Relaxed structures from a DFT study of trimethyl(pyrrolidino)silane adsorbed on bare TiN(100)

They can include metastable forms and reference structures, such as a clean host or a free molecule. Learned potentials proposed many of the starting structures, and made any amorphous part.

A slab (C7H17N53SiTi52), relaxed in r2SCAN+rVV10 with the first 52 atoms held:
130
Lattice="10.77 0 0 0 10.77 0 0 0 30" pbc="T T F"
N 0 0 5
Ti 2.071 0.414 5
N 4.142 0.828 5
Ti 6.213 1.243 5
N 8.285 1.657 5
Ti 10.356 2.071 5
N 1.657 2.485 5
Ti 3.728 2.9 5
N 5.799 3.314 5
Ti 7.87 3.728 5
N 9.941 4.142 5
Ti 1.243 4.557 5
N 3.314 4.971 5
Ti 5.385 5.385 5
N 7.456 5.799 5
Ti 9.527 6.213 5
N 0.828 6.628 5
Ti 2.9 7.042 5
N 4.971 7.456 5
Ti 7.042 7.87 5
N 9.113 8.285 5
Ti 0.414 8.699 5
N 2.485 9.113 5
Ti 4.557 9.527 5
N 6.628 9.941 5
Ti 8.699 10.356 5
Ti 0 0 7.112
N 2.071 0.414 7.112
Ti 4.142 0.828 7.112
N 6.213 1.243 7.112
Ti 8.285 1.657 7.112
N 10.356 2.071 7.112
Ti 1.657 2.485 7.112
N 3.728 2.9 7.112
Ti 5.799 3.314 7.112
N 7.87 3.728 7.112
Ti 9.941 4.142 7.112
N 1.243 4.557 7.112
Ti 3.314 4.971 7.112
N 5.385 5.385 7.112
Ti 7.456 5.799 7.112
N 9.527 6.213 7.112
Ti 0.828 6.628 7.112
N 2.9 7.042 7.112
Ti 4.971 7.456 7.112
N 7.042 7.87 7.112
Ti 9.113 8.285 7.112
N 0.414 8.699 7.112
Ti 2.485 9.113 7.112
N 4.557 9.527 7.112
Ti 6.628 9.941 7.112
N 8.699 10.356 7.112
N 0 -0.001 9.238
Ti 2.071 0.415 9.22
N 4.142 0.827 9.236
Ti 6.214 1.24 9.218
N 8.284 1.657 9.237
Ti 10.356 2.071 9.22
N 1.657 2.486 9.238
Ti 3.726 2.909 9.222
N 5.798 3.317 9.233
Ti 7.869 3.731 9.222
N 9.942 4.143 9.239
Ti 1.248 4.558 9.225
N 3.315 4.974 9.236
Ti 5.38 5.402 9.241
N 7.453 5.799 9.237
Ti 9.521 6.212 9.222
N 0.831 6.628 9.239
Ti 2.916 7.04 9.237
Ti 7.029 7.863 9.234
N 9.111 8.282 9.238
Ti 0.417 8.698 9.219
N 2.487 9.111 9.232
Ti 4.558 9.511 9.226
N 6.628 9.939 9.232
Ti 8.7 10.354 9.219
N 4.971 7.457 9.258
Ti 4.141 0.829 11.22
Ti 8.286 1.656 11.227
Ti 1.657 2.483 11.228
Ti 5.802 3.303 11.215
Ti 9.944 4.143 11.229
Ti 3.314 4.966 11.244
Ti 7.457 5.792 11.239
Ti 0.823 6.627 11.225
Ti 9.12 8.284 11.224
Ti 2.476 9.116 11.222
Ti 6.633 9.951 11.219
Ti 10.768 10.769 11.228
Ti 4.967 7.468 11.328
N 2.07 0.416 11.386
N 6.214 1.241 11.386
N 10.356 2.07 11.384
N 3.729 2.894 11.379
N 7.871 3.721 11.38
N 1.238 4.553 11.385
N 5.388 5.379 11.381
N 9.529 6.212 11.387
N 2.89 7.044 11.378
N 7.05 7.872 11.37
N 0.412 8.699 11.385
N 4.557 9.54 11.361
N 8.701 10.356 11.386
H 6.704 8.848 13.518
H 3.15 8.855 13.451
H 4.079 4.171 13.614
H 3.007 5.598 13.582
H 7.391 6.353 13.708
H 6.892 4.65 13.761
N 4.909 7.759 13.931
H 5.121 10.642 13.9
C 3.734 5.038 14.185
C 6.872 5.595 14.31
C 3.62 8.395 14.33
C 5.994 8.716 14.34
Si 5.133 6.172 14.706
H 2.911 7.659 14.717
C 5.296 10.002 14.77
H 3.182 4.656 15.048
H 7.469 5.461 15.215
H 6.573 8.311 15.181
C 3.967 9.498 15.321
H 3.194 10.267 15.364
H 5.886 10.568 15.492
H 4.1 9.086 16.326
C 4.997 6.349 16.572
H 4.002 6.681 16.88
H 5.165 5.37 17.032
H 5.731 7.036 16.997

A slab (C7H17N53SiTi52), relaxed in r2SCAN+rVV10 with the first 52 atoms held:
130
Lattice="10.77 0 0 0 10.77 0 0 0 30" pbc="T T F"
N 0 0 5
Ti 2.071 0.414 5
N 4.142 0.828 5
Ti 6.213 1.243 5
N 8.285 1.657 5
Ti 10.356 2.071 5
N 1.657 2.485 5
Ti 3.728 2.9 5
N 5.799 3.314 5
Ti 7.87 3.728 5
N 9.941 4.142 5
Ti 1.243 4.557 5
N 3.314 4.971 5
Ti 5.385 5.385 5
N 7.456 5.799 5
Ti 9.527 6.213 5
N 0.828 6.628 5
Ti 2.9 7.042 5
N 4.971 7.456 5
Ti 7.042 7.87 5
N 9.113 8.285 5
Ti 0.414 8.699 5
N 2.485 9.113 5
Ti 4.557 9.527 5
N 6.628 9.941 5
Ti 8.699 10.356 5
Ti 0 0 7.112
N 2.071 0.414 7.112
Ti 4.142 0.828 7.112
N 6.213 1.243 7.112
Ti 8.285 1.657 7.112
N 10.356 2.071 7.112
Ti 1.657 2.485 7.112
N 3.728 2.9 7.112
Ti 5.799 3.314 7.112
N 7.87 3.728 7.112
Ti 9.941 4.142 7.112
N 1.243 4.557 7.112
Ti 3.314 4.971 7.112
N 5.385 5.385 7.112
Ti 7.456 5.799 7.112
N 9.527 6.213 7.112
Ti 0.828 6.628 7.112
N 2.9 7.042 7.112
Ti 4.971 7.456 7.112
N 7.042 7.87 7.112
Ti 9.113 8.285 7.112
N 0.414 8.699 7.112
Ti 2.485 9.113 7.112
N 4.557 9.527 7.112
Ti 6.628 9.941 7.112
N 8.699 10.356 7.112
Ti 2.068 0.413 9.224
N 4.142 0.828 9.239
Ti 6.215 1.238 9.222
N 8.286 1.654 9.233
Ti 10.358 2.063 9.221
N 1.657 2.485 9.238
Ti 3.728 2.9 9.22
N 5.8 3.313 9.238
Ti 7.87 3.731 9.218
N 9.941 4.144 9.236
Ti 1.243 4.556 9.219
N 3.314 4.972 9.237
Ti 5.385 5.388 9.219
N 7.456 5.802 9.232
Ti 9.524 6.229 9.226
N 0.827 6.629 9.232
Ti 2.898 7.043 9.218
N 4.974 7.459 9.239
Ti 7.056 7.878 9.238
Ti 0.399 8.701 9.234
N 2.484 9.113 9.239
Ti 4.565 9.529 9.224
N 6.631 9.941 9.236
Ti 8.701 10.339 9.24
N 10.769 10.767 9.237
N 9.113 8.284 9.258
Ti 0 0.005 11.24
Ti 4.14 0.829 11.229
Ti 8.284 1.668 11.215
Ti 1.656 2.487 11.229
Ti 5.799 3.314 11.227
Ti 9.941 4.141 11.22
Ti 3.316 4.972 11.228
Ti 7.451 5.792 11.222
Ti 0.838 6.623 11.219
Ti 4.967 7.455 11.226
Ti 2.493 9.115 11.224
Ti 6.627 9.947 11.243
Ti 9.115 8.272 11.327
N 2.075 0.417 11.386
N 6.213 1.251 11.379
N 10.355 2.075 11.38
N 3.728 2.901 11.384
N 7.87 3.729 11.387
N 1.244 4.556 11.386
N 5.382 5.384 11.384
N 9.533 6.202 11.361
N 2.901 7.042 11.387
N 7.035 7.865 11.378
N 0.423 8.7 11.37
N 4.554 9.528 11.387
N 8.698 10.361 11.38
H 7.912 6.335 13.459
H 0.476 7.606 13.513
H 6.627 9.296 13.593
H 7.085 0.248 13.651
H 9.892 0.82 13.726
H 0.209 10.183 13.677
H 10.411 5.363 13.885
N 9.18 7.976 13.934
C 7.097 10.077 14.207
C 8.205 6.922 14.338
C 10.538 7.47 14.336
C 10.225 10.709 14.28
H 7.287 7.358 14.74
Si 8.823 9.539 14.704
C 10.349 6.017 14.759
H 6.45 10.207 15.079
H 10.743 0.293 15.176
H 0.167 8.052 15.178
C 8.93 6.01 15.318
H 8.484 5.015 15.356
H 0.336 5.696 15.476
H 8.913 6.435 16.325
C 8.793 9.338 16.573
H 7.995 8.666 16.899
H 9.736 8.972 16.984
H 8.598 10.313 17.029

A slab (C7H17N53SiTi52), relaxed in r2SCAN+rVV10 with the first 52 atoms held:
130
Lattice="10.77 0 0 0 10.77 0 0 0 30" pbc="T T F"
N 0 0 5
Ti 2.071 0.414 5
N 4.142 0.828 5
Ti 6.213 1.243 5
N 8.285 1.657 5
Ti 10.356 2.071 5
N 1.657 2.485 5
Ti 3.728 2.9 5
N 5.799 3.314 5
Ti 7.87 3.728 5
N 9.941 4.142 5
Ti 1.243 4.557 5
N 3.314 4.971 5
Ti 5.385 5.385 5
N 7.456 5.799 5
Ti 9.527 6.213 5
N 0.828 6.628 5
Ti 2.9 7.042 5
N 4.971 7.456 5
Ti 7.042 7.87 5
N 9.113 8.285 5
Ti 0.414 8.699 5
N 2.485 9.113 5
Ti 4.557 9.527 5
N 6.628 9.941 5
Ti 8.699 10.356 5
Ti 0 0 7.112
N 2.071 0.414 7.112
Ti 4.142 0.828 7.112
N 6.213 1.243 7.112
Ti 8.285 1.657 7.112
N 10.356 2.071 7.112
Ti 1.657 2.485 7.112
N 3.728 2.9 7.112
Ti 5.799 3.314 7.112
N 7.87 3.728 7.112
Ti 9.941 4.142 7.112
N 1.243 4.557 7.112
Ti 3.314 4.971 7.112
N 5.385 5.385 7.112
Ti 7.456 5.799 7.112
N 9.527 6.213 7.112
Ti 0.828 6.628 7.112
N 2.9 7.042 7.112
Ti 4.971 7.456 7.112
N 7.042 7.87 7.112
Ti 9.113 8.285 7.112
N 0.414 8.699 7.112
Ti 2.485 9.113 7.112
N 4.557 9.527 7.112
Ti 6.628 9.941 7.112
N 8.699 10.356 7.112
N -0.001 0 9.238
Ti 2.073 0.416 9.219
N 4.144 0.826 9.238
Ti 6.215 1.236 9.223
N 8.284 1.658 9.239
Ti 10.355 2.071 9.22
N 1.658 2.486 9.237
Ti 3.729 2.903 9.219
N 5.799 3.316 9.239
Ti 7.869 3.733 9.225
N 9.941 4.143 9.238
Ti 1.242 4.556 9.219
N 3.316 4.972 9.232
Ti 5.387 5.401 9.237
N 7.453 5.8 9.236
Ti 9.519 6.212 9.221
N 0.83 6.628 9.236
Ti 2.916 7.044 9.226
Ti 7.025 7.867 9.24
N 9.11 8.284 9.233
Ti 0.417 8.699 9.218
N 2.488 9.113 9.232
Ti 4.564 9.514 9.235
N 6.627 9.939 9.237
Ti 8.694 10.354 9.223
N 4.97 7.456 9.258
Ti 0 0.001 11.227
Ti 4.142 0.836 11.224
Ti 8.284 1.659 11.229
Ti 1.658 2.484 11.228
Ti 5.8 3.31 11.226
Ti 9.944 4.142 11.229
Ti 3.311 4.961 11.221
Ti 7.461 5.801 11.242
Ti 0.828 6.627 11.22
Ti 9.124 8.287 11.215
Ti 2.476 9.118 11.219
Ti 6.633 9.942 11.241
Ti 4.958 7.45 11.327
N 2.071 0.416 11.386
N 6.214 1.245 11.387
N 10.357 2.072 11.384
N 3.727 2.898 11.385
N 7.874 3.725 11.386
N 1.241 4.556 11.386
N 5.385 5.376 11.378
N 9.533 6.215 11.378
N 2.887 7.041 11.361
N 7.047 7.872 11.38
N 0.416 8.699 11.386
N 4.553 9.535 11.37
N 8.706 10.357 11.381
H 3.669 5.557 13.461
H 3.485 9.117 13.502
H 6.895 5.566 13.613
H 8.287 6.676 13.664
H 7.686 9.475 13.707
H 5.96 9.909 13.656
H 1.772 7.449 13.885
N 4.66 7.38 13.933
C 7.419 6.316 14.222
C 4.089 6.064 14.338
C 3.649 8.418 14.329
C 6.744 9.436 14.262
H 4.858 5.399 14.74
Si 6.234 7.687 14.704
C 2.397 7.66 14.758
H 7.795 5.784 15.1
H 4.02 9.025 15.166
H 6.865 10.061 15.15
C 2.964 6.361 15.32
H 2.233 5.551 15.362
H 1.798 8.226 15.473
H 3.362 6.521 16.326
C 6.059 7.599 16.573
H 5.759 6.604 16.91
H 7.031 7.813 17.028
H 5.348 8.324 16.976

A slab (C7H17N53SiTi52), relaxed in r2SCAN+rVV10 with the first 52 atoms held:
130
Lattice="10.77 0 0 0 10.77 0 0 0 30" pbc="T T F"
N 0 0 5
Ti 2.071 0.414 5
N 4.142 0.828 5
Ti 6.213 1.243 5
N 8.285 1.657 5
Ti 10.356 2.071 5
N 1.657 2.485 5
Ti 3.728 2.9 5
N 5.799 3.314 5
Ti 7.87 3.728 5
N 9.941 4.142 5
Ti 1.243 4.557 5
N 3.314 4.971 5
Ti 5.385 5.385 5
N 7.456 5.799 5
Ti 9.527 6.213 5
N 0.828 6.628 5
Ti 2.9 7.042 5
N 4.971 7.456 5
Ti 7.042 7.87 5
N 9.113 8.285 5
Ti 0.414 8.699 5
N 2.485 9.113 5
Ti 4.557 9.527 5
N 6.628 9.941 5
Ti 8.699 10.356 5
Ti 0 0 7.112
N 2.071 0.414 7.112
Ti 4.142 0.828 7.112
N 6.213 1.243 7.112
Ti 8.285 1.657 7.112
N 10.356 2.071 7.112
Ti 1.657 2.485 7.112
N 3.728 2.9 7.112
Ti 5.799 3.314 7.112
N 7.87 3.728 7.112
Ti 9.941 4.142 7.112
N 1.243 4.557 7.112
Ti 3.314 4.971 7.112
N 5.385 5.385 7.112
Ti 7.456 5.799 7.112
N 9.527 6.213 7.112
Ti 0.828 6.628 7.112
N 2.9 7.042 7.112
Ti 4.971 7.456 7.112
N 7.042 7.87 7.112
Ti 9.113 8.285 7.112
N 0.414 8.699 7.112
Ti 2.485 9.113 7.112
N 4.557 9.527 7.112
Ti 6.628 9.941 7.112
N 8.699 10.356 7.112
N 0.001 0.001 9.234
Ti 2.073 0.418 9.236
N 4.141 0.829 9.238
Ti 6.208 1.242 9.223
N 8.286 1.657 9.24
Ti 10.364 2.069 9.228
N 1.658 2.485 9.238
Ti 3.724 2.893 9.232
N 5.798 3.313 9.239
Ti 7.872 3.728 9.22
N 9.943 4.141 9.239
Ti 1.244 4.551 9.223
N 3.314 4.97 9.239
Ti 5.385 5.384 9.219
N 7.456 5.799 9.238
Ti 9.527 6.214 9.22
N 0.829 6.627 9.238
Ti 2.899 7.045 9.221
N 4.969 7.457 9.239
Ti 7.04 7.87 9.22
N 9.113 8.285 9.237
Ti 0.416 8.704 9.223
N 2.485 9.115 9.234
Ti 4.551 9.532 9.228
N 6.627 9.942 9.239
Ti 8.701 10.356 9.222
Ti 4.148 0.83 11.246
Ti 8.283 1.657 11.229
Ti 1.657 2.49 11.248
Ti 5.802 3.317 11.227
Ti 9.939 4.144 11.229
Ti 3.316 4.976 11.228
Ti 7.456 5.8 11.229
Ti 0.828 6.625 11.227
Ti 4.971 7.456 11.229
Ti 9.112 8.283 11.227
Ti 2.481 9.109 11.234
Ti 6.632 9.941 11.229
Ti 10.767 10.765 11.235
N 2.07 0.412 11.384
N 6.219 1.244 11.379
N 10.35 2.072 11.377
N 3.733 2.906 11.386
N 7.87 3.729 11.384
N 1.241 4.561 11.378
N 5.386 5.387 11.384
N 9.527 6.214 11.386
N 2.899 7.04 11.384
N 7.042 7.87 11.384
N 0.41 8.694 11.37
N 4.56 9.523 11.377
N 8.697 10.354 11.384
H 0.912 2.114 13.54
H 2.376 9.087 13.546
H 4.099 10.764 13.546
H 0.013 10.681 13.553
H 2.328 3.161 13.847
H 4.585 1.667 13.939
H 9.722 8.668 14.042
H 0.921 7.338 14.051
C 4.172 0.74 14.348
C 1.608 2.476 14.307
C 2.075 9.099 14.618
C 0.142 10.4 14.623
C 0.93 8.102 14.834
C 10.419 8.962 14.831
H 1.006 3.068 15.002
N 1.537 10.385 15.011
H 4.909 0.346 15.054
Si 2.505 1.057 15.146
H 10.343 0.369 15.192
H 2.978 8.851 15.18
H 1.05 7.589 15.788
H 9.893 8.875 15.782
C 2.775 1.501 16.941
H 3.385 2.404 17.036
H 1.825 1.686 17.447
H 3.285 0.695 17.474

A slab (C7H17N53SiTi52), relaxed in rev-vdW-DF2 with the first 52 atoms held:
130
Lattice="10.7851 0 0 0 10.7851 0 0 0 30.042" pbc="T T F"
N 0 0 5.007
Ti 2.074 0.415 5.007
N 4.148 0.829 5.007
Ti 6.222 1.245 5.007
N 8.297 1.659 5.007
Ti 10.37 2.074 5.007
N 1.659 2.489 5.007
Ti 3.733 2.904 5.007
N 5.807 3.319 5.007
Ti 7.881 3.733 5.007
N 9.955 4.148 5.007
Ti 1.245 4.563 5.007
N 3.319 4.978 5.007
Ti 5.393 5.393 5.007
N 7.466 5.807 5.007
Ti 9.54 6.222 5.007
N 0.829 6.637 5.007
Ti 2.904 7.052 5.007
N 4.978 7.466 5.007
Ti 7.052 7.881 5.007
N 9.126 8.297 5.007
Ti 0.415 8.711 5.007
N 2.489 9.126 5.007
Ti 4.563 9.54 5.007
N 6.637 9.955 5.007
Ti 8.711 10.37 5.007
Ti 0 0 7.122
N 2.074 0.415 7.122
Ti 4.148 0.829 7.122
N 6.222 1.245 7.122
Ti 8.297 1.659 7.122
N 10.37 2.074 7.122
Ti 1.659 2.489 7.122
N 3.733 2.904 7.122
Ti 5.807 3.319 7.122
N 7.881 3.733 7.122
Ti 9.955 4.148 7.122
N 1.245 4.563 7.122
Ti 3.319 4.978 7.122
N 5.393 5.393 7.122
Ti 7.466 5.807 7.122
N 9.54 6.222 7.122
Ti 0.829 6.637 7.122
N 2.904 7.052 7.122
Ti 4.978 7.466 7.122
N 7.052 7.881 7.122
Ti 9.126 8.297 7.122
N 0.415 8.711 7.122
Ti 2.489 9.126 7.122
N 4.563 9.54 7.122
Ti 6.637 9.955 7.122
N 8.711 10.37 7.122
Ti 2.074 0.415 9.229
N 4.148 0.828 9.249
Ti 6.222 1.242 9.227
Ti 10.37 2.074 9.229
Ti 3.731 2.911 9.23
N 5.806 3.321 9.247
Ti 7.88 3.737 9.231
Ti 1.249 4.564 9.233
N 3.319 4.98 9.248
Ti 5.388 5.409 9.249
N 7.464 5.808 9.249
Ti 9.535 6.221 9.231
Ti 2.92 7.051 9.246
Ti 7.038 7.875 9.244
Ti 0.418 8.71 9.228
N 2.49 9.124 9.244
Ti 4.565 9.524 9.237
N 6.637 9.953 9.245
Ti 8.712 10.369 9.228
N 0 -0.001 9.251
N 8.296 1.66 9.251
N 1.66 2.49 9.252
N 9.956 4.149 9.252
N 0.832 6.637 9.252
N 4.978 7.467 9.27
N 9.124 8.294 9.252
Ti 10.783 -0.001 11.244
Ti 4.147 0.831 11.235
Ti 8.297 1.659 11.242
Ti 1.659 2.487 11.243
Ti 5.81 3.309 11.23
Ti 9.958 4.148 11.244
Ti 0.825 6.636 11.24
Ti 9.132 8.296 11.239
Ti 2.479 9.129 11.236
Ti 6.643 9.964 11.233
Ti 3.319 4.973 11.254
Ti 7.468 5.802 11.252
Ti 4.973 7.477 11.339
N 2.073 0.416 11.4
N 6.223 1.243 11.4
N 10.371 2.073 11.397
N 3.735 2.899 11.393
N 7.882 3.728 11.396
N 1.241 4.56 11.399
N 5.395 5.387 11.397
N 9.542 6.221 11.401
N 2.895 7.052 11.393
N 7.059 7.884 11.388
N 0.413 8.712 11.399
N 4.562 9.552 11.379
N 8.713 10.371 11.399
H 3.093 8.803 13.473
H 6.663 8.934 13.543
H 3.046 5.56 13.649
H 4.157 4.151 13.709
H 7.431 6.42 13.735
H 6.95 4.696 13.798
H 5.044 10.697 13.922
N 4.902 7.784 13.985
C 3.791 5.025 14.27
C 6.927 5.649 14.349
C 3.589 8.386 14.37
C 5.959 8.784 14.378
Si 5.176 6.199 14.772
H 2.9 7.63 14.779
C 5.222 10.056 14.801
H 3.243 4.645 15.147
H 6.568 8.405 15.221
H 7.542 5.522 15.253
C 3.893 9.525 15.341
H 3.095 10.281 15.351
H 5.795 10.642 15.534
H 4.018 9.14 16.366
C 5.067 6.39 16.648
H 4.066 6.716 16.971
H 5.259 5.413 17.12
H 5.804 7.099 17.053

A slab (C7H17N53SiTi52), relaxed in vdW-DF2 with the first 52 atoms held:
130
Lattice="11.0371 0 0 0 11.0371 0 0 0 30.744" pbc="T T F"
N 0 0 5.124
Ti 2.122 0.424 5.124
N 4.245 0.849 5.124
Ti 6.367 1.274 5.124
N 8.491 1.698 5.124
Ti 10.613 2.122 5.124
N 1.698 2.547 5.124
Ti 3.821 2.972 5.124
N 5.943 3.396 5.124
Ti 8.065 3.821 5.124
N 10.188 4.245 5.124
Ti 1.274 4.67 5.124
N 3.396 5.094 5.124
Ti 5.519 5.519 5.124
N 7.641 5.943 5.124
Ti 9.763 6.367 5.124
N 0.849 6.792 5.124
Ti 2.972 7.217 5.124
N 5.094 7.641 5.124
Ti 7.217 8.065 5.124
N 9.339 8.491 5.124
Ti 0.424 8.915 5.124
N 2.547 9.339 5.124
Ti 4.67 9.763 5.124
N 6.792 10.188 5.124
Ti 8.915 10.613 5.124
Ti 0 0 7.288
N 2.122 0.424 7.288
Ti 4.245 0.849 7.288
N 6.367 1.274 7.288
Ti 8.491 1.698 7.288
N 10.613 2.122 7.288
Ti 1.698 2.547 7.288
N 3.821 2.972 7.288
Ti 5.943 3.396 7.288
N 8.065 3.821 7.288
Ti 10.188 4.245 7.288
N 1.274 4.67 7.288
Ti 3.396 5.094 7.288
N 5.519 5.519 7.288
Ti 7.641 5.943 7.288
N 9.763 6.367 7.288
Ti 0.849 6.792 7.288
N 2.972 7.217 7.288
Ti 5.094 7.641 7.288
N 7.217 8.065 7.288
Ti 9.339 8.491 7.288
N 0.424 8.915 7.288
Ti 2.547 9.339 7.288
N 4.67 9.763 7.288
Ti 6.792 10.188 7.288
N 8.915 10.613 7.288
Ti 2.123 0.424 9.447
Ti 6.368 1.27 9.444
Ti 10.613 2.123 9.447
Ti 3.819 2.978 9.448
Ti 8.065 3.822 9.448
Ti 9.759 6.366 9.447
Ti 0.428 8.914 9.446
Ti 8.917 10.611 9.445
N 0.001 -0.001 9.479
N 4.245 0.847 9.477
N 8.49 1.698 9.479
N 1.699 2.547 9.479
N 5.942 3.398 9.475
N 10.189 4.246 9.48
Ti 1.277 4.671 9.45
N 3.397 5.096 9.474
Ti 5.514 5.535 9.467
N 7.639 5.943 9.476
N 0.851 6.792 9.48
Ti 2.988 7.216 9.465
N 5.094 7.641 9.493
Ti 7.202 8.06 9.464
N 9.338 8.488 9.479
N 2.548 9.338 9.474
Ti 4.671 9.746 9.459
N 6.793 10.186 9.473
Ti 11.034 -0.001 11.515
Ti 4.245 0.85 11.506
Ti 8.492 1.7 11.514
Ti 1.698 2.543 11.514
Ti 5.947 3.388 11.502
Ti 10.192 4.245 11.515
Ti 3.393 5.089 11.517
Ti 7.645 5.935 11.515
Ti 0.845 6.791 11.511
Ti 9.345 8.489 11.511
Ti 2.537 9.342 11.51
Ti 6.8 10.197 11.502
N 3.822 2.968 11.65
Ti 5.092 7.647 11.594
N 7.224 8.068 11.648
N 4.67 9.773 11.641
N 2.123 0.425 11.655
N 6.369 1.272 11.655
N 10.613 2.122 11.652
N 8.066 3.817 11.652
N 1.271 4.667 11.654
N 5.522 5.511 11.653
N 9.765 6.366 11.655
N 2.964 7.215 11.652
N 0.423 8.915 11.655
N 8.916 10.613 11.654
H 3.232 8.971 13.91
H 6.795 9.048 14.027
H 4.268 4.394 14.076
H 7.461 6.365 14.143
H 3.06 5.678 14.265
H 5.259 10.884 14.335
N 5.01 7.941 14.522
H 7.021 4.714 14.609
C 3.883 5.151 14.763
C 3.69 8.609 14.838
C 7.004 5.758 14.934
C 6.104 8.947 14.867
C 5.388 10.268 15.229
Si 5.242 6.352 15.322
H 2.982 7.906 15.284
H 3.451 4.621 15.618
H 6.699 8.599 15.722
H 3.249 10.584 15.694
H 7.656 5.842 15.809
C 4.012 9.805 15.754
H 5.954 10.851 15.958
H 4.089 9.48 16.796
C 5.081 6.538 17.209
H 4.072 6.847 17.502
H 5.789 7.262 17.622
H 5.279 5.576 17.693
